Relaxed structures: Fm-3m TiN(100) on I4/m Ta4N5(001)

5 cells of TiN(100) on 1 of Ta4N5(001), with [031] along [100]; the film is strained by +2.3% and +2.3% in the plane and −0.7% along its normal. The learned potential PET-MAD placed the film on the substrate, for up to three pairs of terminations. DFT then relaxed up to 6 Å on each side of the interface, with the rest of the substrate held and the rest of the film rigid, and the same atoms of each slab alone.

The interface (60 N, 24 Ta and 30 Ti atoms), relaxed in r2SCAN+rVV10:
114
Lattice="6.8486 0 0 0 6.8486 0 0 0 38.4" pbc="T T F"
N 3.422 3.42 7.475
N 4.691 0.669 7.575
N 0.678 2.151 7.577
N 6.179 4.687 7.574
N 2.156 6.17 7.579
Ta 2.643 1.387 7.81
Ta 5.462 2.636 7.811
Ta 1.387 4.203 7.814
Ta 4.207 5.455 7.812
Ta 4.912 0.678 9.779
N 2.786 1.375 9.789
Ta 0.676 1.928 9.777
N 5.468 2.788 9.788
N 1.373 4.057 9.791
Ta 6.168 4.912 9.774
N 4.059 5.471 9.788
Ta 1.932 6.165 9.777
N 6.847 6.844 9.843
N 4.722 0.633 11.927
Ta 2.693 1.48 11.917
N 0.635 2.13 11.927
Ta 5.362 2.692 11.917
N 3.424 3.42 11.943
Ta 1.485 4.155 11.919
N 6.209 4.72 11.926
Ta 4.15 5.36 11.916
N 2.124 6.216 11.927
N 2.792 1.318 14.026
N 5.53 2.792 14.026
N 1.317 4.055 14.026
N 4.055 5.529 14.025
Ta 4.901 0.72 14.114
Ta 0.719 1.945 14.115
Ta 6.127 4.901 14.114
Ta 1.948 6.127 14.115
N 6.848 6.847 14.075
N 4.745 0.622 16.213
Ta 2.703 1.485 16.173
N 0.623 2.103 16.213
Ta 5.362 2.702 16.172
N 3.424 3.423 16.185
Ta 1.487 4.145 16.173
N 6.225 4.744 16.213
Ta 4.144 5.361 16.173
N 2.102 6.225 16.214
N 0 0 18.318
Ta 4.861 0.745 18.337
N 2.78 1.318 18.334
Ta 0.746 1.989 18.337
N 5.53 2.779 18.334
N 1.32 4.068 18.334
Ta 6.104 4.859 18.337
N 4.07 5.53 18.334
Ta 1.988 6.102 18.337
N 4.811 0.686 20.442
N 0.687 2.038 20.442
N 6.163 4.81 20.441
N 2.038 6.162 20.441
Ti 0 0 20.513
Ti 2.815 1.474 20.478
Ti 5.375 2.814 20.479
N 3.425 3.424 20.482
Ti 1.475 4.033 20.478
Ti 4.035 5.374 20.478
Ti 4.803 0.678 22.531
N 2.745 1.372 22.547
Ti 0.679 2.046 22.531
N 5.478 2.743 22.548
N 1.373 4.105 22.548
Ti 6.172 4.802 22.531
N 4.106 5.477 22.548
Ti 2.047 6.17 22.531
N 0.001 0 22.583
Ti 3.425 3.424 22.618
Ti 0.001 0 24.64
N 4.795 0.685 24.645
Ti 2.747 1.376 24.63
N 0.687 2.055 24.645
Ti 5.475 2.745 24.63
Ti 1.377 4.103 24.63
N 6.165 4.793 24.645
Ti 4.105 5.473 24.631
N 2.057 6.163 24.645
N 3.426 3.424 24.68
N 0.003 0 26.724
Ti 4.794 0.685 26.749
N 2.743 1.37 26.724
Ti 0.685 2.054 26.749
N 5.482 2.74 26.724
Ti 3.424 3.424 26.749
N 1.373 4.109 26.724
Ti 6.164 4.794 26.749
N 4.112 5.479 26.724
Ti 2.055 6.164 26.749
N 4.797 0.684 28.835
Ti 2.741 1.368 28.815
N 0.688 2.053 28.835
Ti 5.48 2.738 28.815
N 3.427 3.423 28.835
Ti 1.371 4.107 28.815
N 6.166 4.793 28.835
Ti 4.111 5.477 28.815
N 2.057 6.163 28.835
Ti 0.002 6.847 28.815
Ti 4.797 0.682 30.793
Ti 0.688 2.052 30.793
Ti 3.428 3.422 30.793
Ti 6.167 4.792 30.793
Ti 2.058 6.161 30.793
N 0.005 0 30.953
N 2.744 1.37 30.953
N 5.484 2.74 30.953
N 1.375 4.109 30.953
N 4.114 5.479 30.953

The strained slab of Fm-3m TiN(100) alone (30 N and 30 Ti atoms), relaxed in r2SCAN+rVV10:
60
Lattice="6.8486 0 0 0 6.8486 0 0 0 24" pbc="T T F"
N 4.802 0.687 6.744
N 0.693 2.057 6.744
N 3.433 3.427 6.744
N 6.172 4.796 6.744
N 2.063 6.166 6.744
Ti 0.007 0.002 6.896
Ti 2.748 1.371 6.896
Ti 5.487 2.743 6.896
Ti 1.378 4.111 6.896
Ti 4.116 5.481 6.896
N 0.008 0.003 8.851
Ti 4.801 0.687 8.891
N 2.747 1.373 8.85
Ti 0.693 2.058 8.891
N 5.487 2.741 8.851
Ti 3.432 3.427 8.891
N 1.378 4.112 8.851
Ti 6.172 4.796 8.891
N 4.117 5.481 8.85
Ti 2.063 6.167 8.891
Ti 0.008 0.003 10.94
Ti 2.747 1.372 10.94
Ti 5.488 2.743 10.94
Ti 1.377 4.112 10.94
Ti 4.117 5.482 10.94
N 4.802 0.688 10.979
N 0.693 2.057 10.979
N 3.432 3.427 10.979
N 6.171 4.797 10.979
N 2.062 6.166 10.979
N 0.01 0.004 13.036
N 2.749 1.373 13.036
N 5.489 2.743 13.036
N 1.38 4.113 13.036
N 4.119 5.482 13.036
Ti 4.801 0.688 13.061
Ti 0.692 2.058 13.061
Ti 3.431 3.428 13.061
Ti 6.17 4.797 13.061
Ti 2.061 6.167 13.061
Ti 0.008 0.002 15.128
N 4.803 0.687 15.148
Ti 2.748 1.371 15.128
N 0.694 2.057 15.148
Ti 5.487 2.741 15.128
N 3.433 3.426 15.148
Ti 1.378 4.111 15.128
N 6.173 4.796 15.148
Ti 4.117 5.48 15.128
N 2.064 6.166 15.148
Ti 4.804 0.686 17.106
Ti 0.695 2.055 17.106
Ti 3.434 3.425 17.106
Ti 6.174 4.795 17.106
Ti 2.064 6.165 17.106
N 0.011 0.004 17.265
N 2.751 1.373 17.265
N 5.49 2.743 17.265
N 1.381 4.113 17.265
N 4.121 5.483 17.265
